Relaxed crystal structures

CsNbBr6 (R-3), relaxed in PBE:
{"group": "R-3", "cell": {"a": 10.669, "c": 9.443}, "sites": [["Cs", "3b", 0, 0, 0.5], ["Nb", "3a", 0, 0, 0], ["Br", "18f", 0.1578, 0.2171, 0.1558]]}

Cs2TiWN4 (I-4), relaxed in PBE:
{"group": "I-4", "cell": {"a": 6.168, "c": 8.725}, "sites": [["Cs", "2b", 0, 0, 0.5], ["Cs", "2d", 0, 0.5, 0.75], ["W", "2a", 0, 0, 0], ["Ti", "2c", 0, 0.5, 0.25], ["N", "8g", 0.0119, 0.2472, 0.1236]]}
